Relaxed structures: amorphous Co60P25B15

A learned potential made each cell by melting and quenching, and DFT then relaxed it at 0 K.

A cell of the glass, with its volume free (15 B, 60 Co and 25 P atoms), relaxed in r2SCAN:
100
Lattice="10.0743 0 0 0 10.0743 0 0 0 10.0743" pbc="T T T"
Co 9.64 4.527 0.053
P 2.918 0.748 0.37
B 9.44 0.961 0.548
P 1.438 3.472 0.561
P 4.555 2.987 0.667
Co 3.399 8.719 0.693
Co 7.259 4.867 0.812
Co 8.2 7.223 0.753
Co 9.825 9.174 1.051
P 2.967 6.094 1.237
Co 1.122 1.44 1.336
P 8.434 2.96 1.31
P 6.032 6.537 1.281
Co 0.871 6.736 1.331
Co 6.208 8.66 1.405
B 1.598 8.731 1.474
Co 7.762 0.653 1.586
Co 4.864 0.82 1.566
Co 6.358 2.882 1.754
Co 4.67 4.864 1.828
P 9.058 5.578 1.937
Co 0.158 3.641 2.284
B 9.603 0.906 2.433
P 8.202 8.646 2.498
Co 2.652 0.107 2.65
P 4.524 8.861 2.669
Co 3.736 2.572 2.862
Co 2.677 7.634 2.873
Co 2.163 5.148 3.139
Co 8.15 2.382 3.447
Co 5.09 6.734 3.41
Co 0.592 8.965 3.361
P 6.002 1.767 3.494
P 0.663 6.786 3.626
Co 6.452 4.538 3.72
Co 0.579 1.742 3.921
P 4.163 4.685 3.996
Co 8.628 0.139 4.131
B 0.741 3.905 4.078
Co 9.031 5.316 4.107
Co 6.512 8.709 4.056
Co 4.637 0.272 4.289
P 2.743 1.268 4.587
P 6.969 6.487 4.6
Co 8.778 7.797 4.633
Co 4.909 2.891 5.05
Co 2.383 3.343 4.99
P 4.482 8.094 5.114
P 7.91 3.79 5.182
Co 3.285 6.338 5.225
B 8.747 1.893 5.284
Co 2.468 9.152 5.339
Co 6.796 1.144 5.424
Co 1.042 5.499 5.422
P 0.2 9.541 5.434
B 7.644 9.222 5.702
Co 0.01 3.252 5.871
P 9.364 6.281 6.298
Co 5.732 9.21 6.391
Co 1.393 1.129 6.473
B 2.446 4.71 6.549
P 1.665 7.394 6.546
Co 4.01 1.056 6.589
Co 6.148 4.736 6.613
B 4.147 5.285 6.622
Co 7.364 7.244 6.664
Co 8.851 0.531 6.778
B 1.965 3.029 6.956
P 5.671 2.491 7.069
Co 7.874 2.787 7.079
Co 4.992 6.968 7.135
Co 9.649 8.301 7.31
B 1.333 9.318 7.301
Co 3.83 3.567 7.486
B 7.579 9.115 7.492
P 10.013 2.394 7.933
Co 0.93 4.405 7.93
Co 6.608 0.786 7.989
Co 2.779 6.215 7.981
B 4.731 9.906 8.025
B 4.744 5.211 8.386
Co 9.048 6.136 8.395
Co 2.791 10.029 8.422
P 3.771 8.144 8.608
P 7.924 4.325 8.66
B 7.922 7.717 8.667
Co 6.608 6.074 8.794
Co 6.031 8.523 8.774
Co 0.333 0.402 8.877
Co 2.069 2.306 8.869
Co 5.862 3.627 9.014
Co 4.491 1.602 9.077
P 0.969 6.091 9.284
Co 1.382 8.221 9.293
Co 8.304 2.097 9.406
B 9.513 7.983 9.446
Co 8.211 9.587 9.404
Co 3.228 4.379 9.826
Co 4.501 6.573 9.856
P 6.214 0.296 10.047

A cell of the glass, with its volume free (15 B, 60 Co and 25 P atoms), relaxed in r2SCAN:
100
Lattice="10.105 0 0 0 10.105 0 0 0 10.105" pbc="T T T"
B 6.904 0.611 0.024
Co 2.159 6.634 0.103
B 8.777 6.685 0.062
P 0.276 0.108 0.178
Co 0.079 8.007 0.228
Co 0.209 5.242 0.329
Co 7.965 9.08 0.725
Co 1.061 2.864 0.848
Co 8.611 1.402 0.972
P 6.525 5.026 1.061
P 3.119 2.264 1.156
Co 4.778 3.663 1.201
Co 3.834 8.763 1.185
Co 4.567 6.147 1.305
B 1.851 8.353 1.265
P 6.4 2.198 1.354
P 5.84 8.062 1.411
Co 1.989 0.377 1.641
Co 2.472 4.762 1.737
Co 6.014 0.094 1.897
B 2.884 7.075 1.931
Co 8.946 3.696 1.977
Co 8.388 5.99 1.971
P 9.258 8.143 2.249
B 0.368 4.889 2.303
Co 0.84 6.803 2.303
P 4.036 0.513 2.54
B 4.313 4.663 2.854
Co 7.259 8.078 2.97
Co 8.825 0.014 3.137
Co 6.385 4.561 3.136
Co 2.318 8.485 3.277
Co 7.057 1.913 3.388
P 9.209 2.157 3.425
Co 0.978 3.377 3.404
P 0.825 9.982 3.485
Co 4.285 2.58 3.572
B 2.868 4.165 3.688
Co 3.209 6.249 3.672
Co 4.815 8.728 3.686
P 7.598 6.185 4.029
P 6.797 9.902 4.001
Co 9.756 5.449 4.106
Co 2.861 0.536 4.278
P 1.226 6.928 4.532
P 2.448 2.552 4.919
Co 4.578 4.649 4.877
P 4.821 6.882 4.939
Co 0.462 1.377 4.959
P 6.106 3.081 4.968
Co 1.928 4.801 5.348
Co 8.467 2.974 5.363
Co 6.691 8.073 5.371
Co 5.299 0.37 5.472
Co 1.094 8.963 5.54
P 3.469 8.979 5.511
Co 8.099 0.115 5.8
Co 8.347 6.179 6.047
P 10.005 4.669 6.099
Co 2.771 7.008 6.191
P 9.098 8.186 6.206
Co 4.298 2.624 6.342
P 3.595 4.891 6.806
Co 5.531 6.104 6.811
Co 3.016 0.461 6.968
P 0.826 0.609 6.965
Co 1.701 2.628 7.001
B 6.557 9.457 6.968
Co 6.575 3.504 7.077
P 8.162 1.865 7.244
Co 4.766 8.611 7.265
Co 5.822 1.073 7.66
Co 7.251 7.76 7.736
Co 9.038 3.821 7.77
P 7.344 5.419 7.81
Co 1.341 5.068 7.91
Co 0.019 8.958 7.983
B 3.902 1.803 8.131
P 1.565 7.368 8.105
Co 9.46 6.555 8.273
Co 7.896 0.009 8.435
B 5.231 2.923 8.449
Co 3.673 6.348 8.432
B 5.504 7.161 8.537
Co 3.366 3.701 8.587
Co 10.002 1.554 8.733
B 1.188 3.225 8.913
P 3.895 9.82 8.928
Co 5.533 4.871 9.117
B 8.519 8.226 9.168
Co 2.352 1.445 9.324
Co 7.125 2.454 9.277
Co 2.053 9.046 9.519
Co 5.846 9.118 9.466
Co 8.033 4.897 9.736
Co 4.882 1.48 9.933
B 1.968 4.49 9.865
P 9.212 3.191 9.961
Co 6.793 6.926 10.05
B 3.626 5.031 10.056

A cell of the glass, with its volume free (15 B, 60 Co and 25 P atoms), relaxed in r2SCAN:
100
Lattice="10.0579 0 0 0 10.0579 0 0 0 10.0579" pbc="T T T"
Co 8.533 0.57 0.076
Co 4.711 6.378 0.11
Co 1.03 1.287 0.277
Co 4.981 1.962 0.306
Co 3.065 4.484 0.274
B 9.765 6.787 0.265
B 6.474 4.653 0.537
Co 7.942 7.848 0.609
P 1.182 3.435 0.674
B 6.909 1.46 0.761
Co 8.412 5.283 0.788
B 5.798 7.793 0.763
Co 0.247 8.802 0.791
Co 1.727 6.657 0.869
Co 5.923 9.719 0.863
P 3.59 0.39 1.067
B 6.728 6.311 1.191
Co 9.135 2.769 1.428
B 4.597 3.472 1.584
Co 2.971 2.387 1.784
Co 6.569 3.098 1.839
Co 3.794 8.277 1.761
P 9.796 0.698 1.862
P 3.458 5.989 1.948
Co 5.459 5.218 2.238
Co 9.715 6.756 2.343
Co 1.857 0.125 2.542
P 9.763 4.59 2.518
Co 7.678 0.927 2.631
Co 5.169 1.206 2.6
Co 1.872 4.544 2.562
P 1.486 8.005 2.568
B 8.177 7.81 2.749
Co 6.263 7.855 2.684
Co 9.541 9.148 3.193
Co 7.622 5.824 3.296
P 4.707 9.387 3.461
B 6.519 2.274 3.693
P 2.046 2.557 3.699
Co 4.605 3.238 3.676
Co 8.306 3.434 3.665
B 6.474 4.124 3.65
Co 0.13 1.479 3.872
Co 3.763 5.632 4.014
P 5.77 6.387 4.196
P 7.566 9.199 4.242
B 9.32 5.798 4.327
Co 2.915 8.475 4.274
Co 3.499 0.988 4.505
Co 0.505 3.939 4.644
P 1.798 5.725 4.682
Co 0.531 7.386 4.694
P 1.141 9.779 4.657
Co 6.163 0.687 4.845
B 7.841 4.935 5.152
Co 5.516 8.322 5.157
P 9.023 2.48 5.399
Co 6.588 3.164 5.488
Co 7.862 7.224 5.488
Co 9.234 9.441 5.62
P 4.483 4.089 5.694
Co 2.582 2.977 5.764
Co 4.893 6.144 6.16
Co 9.526 5.615 6.321
Co 0.553 1.311 6.44
P 3.63 7.921 6.364
Co 1.806 9.145 6.621
B 6.139 0.974 6.77
P 2.729 1.13 6.84
P 1.224 4.351 6.843
Co 1.884 6.524 6.771
P 9.944 7.73 6.781
Co 8.101 1.383 6.921
Co 7.127 9.23 6.879
Co 4.699 2.324 7.036
B 6.475 7.285 6.971
Co 7.167 5.136 7.071
Co 4.537 9.817 7.1
Co 9.268 3.488 7.542
Co 3.366 4.619 7.636
P 6.753 2.945 7.672
Co 9.517 9.583 8.024
Co 8.258 7.287 8.098
P 5.425 6.105 8.182
Co 1.592 2.724 8.283
P 9.69 1.666 8.617
P 8.616 5.197 8.725
Co 3.283 8.294 8.716
Co 6.454 0.723 8.759
Co 0.737 7.518 8.788
P 2.571 6.242 8.926
Co 5.963 8.198 8.873
Co 3.168 0.802 8.979
P 3.676 2.913 8.95
Co 5.484 4.137 8.979
B 7.755 9.146 8.984
P 1.434 9.508 9.112
Co 0.661 4.987 9.213
B 4.744 9.737 9.184
Co 7.608 3.036 9.646

A cell of the glass, with its volume free (15 B, 60 Co and 25 P atoms), relaxed in r2SCAN:
100
Lattice="10.105 0 0 0 10.105 0 0 0 10.105" pbc="T T T"
Co 7.242 2.648 0.078
Co 9.201 9.125 0.194
P 5.169 0.467 0.337
P 1.351 1.996 0.259
B 2.692 8.902 0.295
Co 4.483 7.981 0.371
Co 8.846 6.428 0.457
Co 2.466 4.208 0.57
Co 5.002 4.342 0.727
P 0.74 7.945 0.752
P 3.645 6.048 0.932
Co 9.316 1.467 1.025
Co 1.288 0.001 1.318
B 6.18 8.022 1.435
Co 9.336 3.901 1.481
Co 7.058 4.671 1.628
Co 5.398 2.064 1.787
Co 0.844 5.878 1.833
B 7.152 6.605 1.821
Co 3.739 9.911 1.837
Co 2.64 7.705 2.059
Co 8.017 8.287 2.114
Co 7.114 0.355 2.217
P 3.597 3.273 2.182
P 7.587 2.481 2.253
Co 5.207 6.499 2.37
Co 1.422 2.396 2.46
P 9.273 10.063 2.528
B 2.345 0.65 2.916
Co 2.926 5.212 2.895
Co 0.258 7.987 2.875
Co 8.782 6.078 2.973
P 5.258 0.162 3.363
Co 5.259 4.152 3.431
P 0.137 4.28 3.429
B 6.783 5.61 3.423
Co 3.793 1.829 3.735
Co 8.006 3.919 3.79
Co 0.759 0.059 3.886
B 4.13 6.221 4.085
Co 4.244 8.309 4.059
Co 6.451 1.912 4.228
P 1.991 8.238 4.185
P 8.538 7.837 4.264
Co 6.643 8.849 4.327
Co 1.035 6.112 4.365
B 5.771 6.815 4.357
B 2.014 1.459 4.48
Co 1.827 3.612 4.596
B 2.955 5.234 4.87
P 8.373 2.292 5.195
Co 8.53 0.107 5.302
Co 7.467 6.036 5.271
P 4.903 3.054 5.414
Co 0.17 8.275 5.47
Co 4.814 0.292 5.564
Co 0.346 1.757 5.557
Co 9.549 4.249 5.673
Co 5.019 5.271 5.685
Co 3.113 7.007 5.819
Co 2.158 9.804 5.863
Co 3.066 2.088 6.158
B 3.915 8.813 6.166
Co 7.036 3.66 6.339
P 9.659 6.361 6.31
Co 5.593 7.664 6.252
P 6.709 9.744 6.435
P 1.177 3.314 6.746
Co 8.127 8.03 6.654
Co 2.907 4.622 6.776
P 0.082 10.054 6.758
B 6.326 5.78 7.072
B 3.443 0.221 7.212
Co 8.578 1.748 7.372
B 8.84 3.8 7.579
P 2.1 6.543 7.627
Co 0.478 5.09 7.847
B 3.802 1.727 7.937
Co 8.091 5.745 7.864
B 1.789 9.853 7.91
P 6.502 2.245 8.023
Co 4.427 6.206 7.992
Co 5.302 0.281 8.095
Co 0.36 8.17 8.122
Co 3.14 8.438 8.105
Co 2.252 2.822 8.535
Co 6.037 4.384 8.532
P 5.368 8.139 8.477
P 8.186 7.824 8.832
Co 0.288 0.626 8.859
P 3.839 4.259 8.873
Co 9.662 3.099 9.221
Co 2.887 0.546 9.396
P 8.177 0.809 9.372
Co 4.84 2.363 9.428
P 7.947 4.574 9.661
Co 2.028 6.672 9.768
Co 6.41 6.482 9.933
Co 6.705 9.14 9.916
P 0.513 4.914 10.006
